Relaxed structures: InGaS3

Biaxial strain was applied to InGaS3 in the (0001) plane. Positive strain is tensile. The atoms and the rest of the lattice relaxed, so that the only stress is the imposed one.

InGaS3 (P61), relaxed in HSE06 (VASP):
{"group": "P6_1", "cell": {"a": 6.788, "c": 18.135}, "sites": [["Ga", "6a", 0.0166, 0.3344, 0.6389], ["In", "6a", 0.0006, 0.3302, 0.0003], ["S", "6a", 0.0026, 0.298, 0.5117], ["S", "6a", 0.03, 0.6615, 0.3531], ["S", "6a", 0.036, 0.3623, 0.1483]]}

InGaS3 (P61), relaxed in PBEsol (GPAW):
{"group": "P6_1", "cell": {"a": 6.704, "c": 17.977}, "sites": [["Ga", "6a", 0.0108, 0.3307, 0.6398], ["In", "6a", 0.0042, 0.3308, 0.0003], ["S", "6a", 0.0142, 0.7135, 0.0108], ["S", "6a", 0.0285, 0.6528, 0.3524], ["S", "6a", 0.0502, 0.3638, 0.1489]]}

InGaS3 (P61), -2% biaxial strain in the (0001) plane, relaxed in HSE06 (VASP):
{"group": "P6_1", "cell": {"a": 6.655, "c": 18.364}, "sites": [["Ga", "6a", 0.0156, 0.336, 0.6388], ["In", "6a", 0.0002, 0.6724, 0.5], ["S", "6a", 0.0024, 0.7063, 0.0131], ["S", "6a", 0.0333, 0.6561, 0.3536], ["S", "6a", 0.0458, 0.3608, 0.1468]]}

InGaS3 (P61), -2% biaxial strain in the (0001) plane, relaxed in PBEsol (GPAW):
{"group": "P6_1", "cell": {"a": 6.57, "c": 18.216}, "sites": [["Ga", "6a", 0.0099, 0.3325, 0.6395], ["In", "6a", 0.0031, 0.3277, 0], ["S", "6a", 0.019, 0.7176, 0.0122], ["S", "6a", 0.0321, 0.6478, 0.3533], ["S", "6a", 0.0602, 0.3621, 0.1473]]}

InGaS3 (P61), -2% biaxial strain in the (0001) plane, relaxed in r2SCAN (VASP):
{"group": "P6_1", "cell": {"a": 6.631, "c": 18.29}, "sites": [["Ga", "6a", 0.0146, 0.3331, 0.6389], ["In", "6a", 0.0026, 0.3304, 0.9998], ["S", "6a", 0.0081, 0.713, 0.0127], ["S", "6a", 0.0318, 0.653, 0.353], ["S", "6a", 0.0501, 0.3649, 0.1479]]}

InGaS3 (P61), -1% biaxial strain in the (0001) plane, relaxed in HSE06 (VASP):
{"group": "P6_1", "cell": {"a": 6.723, "c": 18.204}, "sites": [["Ga", "6a", 0.0161, 0.3344, 0.6389], ["In", "6a", 0.0009, 0.3299, 0.0002], ["S", "6a", 0.0008, 0.7051, 0.0122], ["S", "6a", 0.0306, 0.6584, 0.3531], ["S", "6a", 0.0407, 0.3624, 0.1479]]}

InGaS3 (P61), -1% biaxial strain in the (0001) plane, relaxed in PBEsol (GPAW):
{"group": "P6_1", "cell": {"a": 6.637, "c": 18.088}, "sites": [["Ga", "6a", 0.0104, 0.3313, 0.6397], ["In", "6a", 0.004, 0.3297, 0.0001], ["S", "6a", 0.0171, 0.7161, 0.0115], ["S", "6a", 0.0298, 0.65, 0.3527], ["S", "6a", 0.0551, 0.3633, 0.1482]]}

InGaS3 (P61), -1% biaxial strain in the (0001) plane, relaxed in r2SCAN (VASP):
{"group": "P6_1", "cell": {"a": 6.698, "c": 18.182}, "sites": [["Ga", "6a", 0.015, 0.3325, 0.6389], ["In", "6a", 0.0028, 0.3313, 0], ["S", "6a", 0.0055, 0.7105, 0.0121], ["S", "6a", 0.0305, 0.6557, 0.3527], ["S", "6a", 0.0453, 0.3654, 0.1486]]}

InGaS3 (P61), +1% biaxial strain in the (0001) plane, relaxed in HSE06 (VASP):
{"group": "P6_1", "cell": {"a": 6.859, "c": 18.027}, "sites": [["Ga", "6a", 0.0169, 0.3343, 0.6389], ["In", "6a", 0.0005, 0.3306, 0.0005], ["S", "6a", 0.0064, 0.3016, 0.511], ["S", "6a", 0.0294, 0.6652, 0.3531], ["S", "6a", 0.0311, 0.3625, 0.1488]]}

InGaS3 (P61), +1% biaxial strain in the (0001) plane, relaxed in PBEsol (GPAW):
{"group": "P6_1", "cell": {"a": 6.771, "c": 17.872}, "sites": [["Ga", "6a", 0.0113, 0.3304, 0.6399], ["In", "6a", 0.0041, 0.3315, 0.0005], ["S", "6a", 0.0109, 0.7106, 0.0102], ["S", "6a", 0.0274, 0.6558, 0.3522], ["S", "6a", 0.045, 0.364, 0.1496]]}

InGaS3 (P61), +1% biaxial strain in the (0001) plane, relaxed in r2SCAN (VASP):
{"group": "P6_1", "cell": {"a": 6.834, "c": 17.956}, "sites": [["Ga", "6a", 0.0154, 0.3309, 0.639], ["In", "6a", 0.0034, 0.3331, 0.0005], ["S", "6a", 0.0003, 0.7056, 0.0106], ["S", "6a", 0.0282, 0.6619, 0.3523], ["S", "6a", 0.0359, 0.3667, 0.1499]]}

InGaS3 (P61), +2% biaxial strain in the (0001) plane, relaxed in HSE06 (VASP):
{"group": "P6_1", "cell": {"a": 6.927, "c": 17.928}, "sites": [["Ga", "6a", 0.0173, 0.3345, 0.6389], ["In", "6a", 0.0003, 0.6696, 0.5008], ["S", "6a", 0.0102, 0.3054, 0.5102], ["S", "6a", 0.0262, 0.3622, 0.1493], ["S", "6a", 0.0294, 0.6688, 0.3531]]}

InGaS3 (P61), +2% biaxial strain in the (0001) plane, relaxed in PBEsol (GPAW):
{"group": "P6_1", "cell": {"a": 6.838, "c": 17.776}, "sites": [["Ga", "6a", 0.012, 0.3304, 0.6399], ["In", "6a", 0.0037, 0.3319, 0.0007], ["S", "6a", 0.007, 0.7071, 0.0095], ["S", "6a", 0.0268, 0.6591, 0.3521], ["S", "6a", 0.0399, 0.364, 0.1501]]}

InGaS3 (P61), +2% biaxial strain in the (0001) plane, relaxed in r2SCAN (VASP):
{"group": "P6_1", "cell": {"a": 6.901, "c": 17.85}, "sites": [["Ga", "6a", 0.0157, 0.3303, 0.639], ["In", "6a", 0.0034, 0.3339, 0.0008], ["S", "6a", 0.0026, 0.2971, 0.5099], ["S", "6a", 0.0273, 0.6652, 0.3522], ["S", "6a", 0.0311, 0.3672, 0.1505]]}

InGaS3 (P61), +2% biaxial strain in the (0001) plane, other dimensions held, relaxed in HSE06 (VASP):
{"group": "P6_1", "cell": {"a": 6.927, "c": 18.136}, "sites": [["Ga", "6a", 0.0189, 0.3372, 0.6386], ["In", "6a", 0.0029, 0.672, 0.5007], ["S", "6a", 0.0142, 0.3087, 0.511], ["S", "6a", 0.0251, 0.3595, 0.148], ["S", "6a", 0.0318, 0.6697, 0.354]]}

InGaS3 (P61), +2% biaxial strain in the (0001) plane, other dimensions held, relaxed in PBEsol (GPAW):
{"group": "P6_1", "cell": {"a": 6.838, "c": 17.977}, "sites": [["Ga", "6a", 0.0138, 0.3333, 0.6395], ["In", "6a", 0.0009, 0.3295, 0.0007], ["S", "6a", 0.0028, 0.7039, 0.0102], ["S", "6a", 0.0292, 0.6597, 0.3531], ["S", "6a", 0.0387, 0.3614, 0.1488]]}

InGaS3 (P61), +2% biaxial strain in the (0001) plane, other dimensions held, relaxed in r2SCAN (VASP):
{"group": "P6_1", "cell": {"a": 6.901, "c": 18.061}, "sites": [["Ga", "6a", 0.0163, 0.3342, 0.6387], ["In", "6a", 0.0001, 0.33, 0.0006], ["S", "6a", 0.0075, 0.302, 0.5107], ["S", "6a", 0.0311, 0.3635, 0.1491], ["S", "6a", 0.0313, 0.667, 0.3531]]}
